Orthorhombic Ba2MgAs2 from first principles

The starting structure is a guess, made by putting other elements into another crystal's structure, and relaxing or resizing it with learned potentials.

Method
We optimised the atoms and lattice with plane-wave HSE06 in VASP, keeping the symmetry. We then ran MS0 (VASP) on the result. For comparison we relaxed it with r2SCAN (VASP) and the machine-learned potential PET-OMAD-S.

Computing times, on virtual CPUs of a shared AMD EPYC server
Method | k-points | One run
HSE06 (VASP) | 2×2×2 | not given
r2SCAN (VASP) | 5×5×5 | not given
MS0 (VASP) | 5×5×5 | not given
GLLB-SC (GPAW) | 5×5×5 | 19 min on 2 CPUs
DD-RSH-CAM (VASP) | 3×3×3 | not given
PET-OMAD-S | n/a | under 1 s on 1 CPU
One run is the wall time to compute the 10-atom cell from scratch, at fixed geometry with those k-points, plus any analysis of its bands, orbitals and charges, which differs between methods. One run of DD-RSH-CAM (VASP) leaves out the run for its permittivity. Semilocal runs correct the energies, forces and stresses of HSE06 (VASP) for a coarse k-mesh, and a single run's time leaves them out.

MS0 is the first meta-GGA “made simple”. MS0 typically makes a semiconductor's gap 0.6 eV too narrow. The HSE06 k-mesh is coarse, which can put its gap about 0.1 eV off.

Structure
The crystal is orthorhombic, Ibam (No. 72), with a = 7.163 Å, b = 13.433 Å, c = 6.640 Å. Its sites are Mg 4a (0, 0, 1/4); As 8j (0.289, 0.3905, 0); Ba 8j (0.322, 0.1424, 0).

Properties
Property | HSE06 | r2SCAN | PET-OMAD-S | MS0
Band gap (eV) | 1.31 | 0.98 | n/a | 1.05
Formation energy (eV/atom) | −1.217 | −1.275 | −1.024 | n/a
Volume per atom (Å³) | 31.95 | 32.10 | 31.26 | n/a
Bulk modulus (GPa) | n/a | n/a | 37 | n/a
Harmonic-mean electron mass (m_e) | n/a | 0.368 | n/a | 0.381
Harmonic-mean hole mass (m_e) | n/a | 0.40 | n/a | 0.41

In HSE06 the gap is direct; the valence edge is mainly As p; the conduction edge is mainly Ba d. GLLB-SC in the program GPAW disagrees on the band gap, giving 1.82 eV. PBEsol in the program GPAW disagrees on the band gap, giving 0.52 eV.

Stability
At 0 K, PET-OMAD-S finds no imaginary vibration in a supercell of 80 atoms.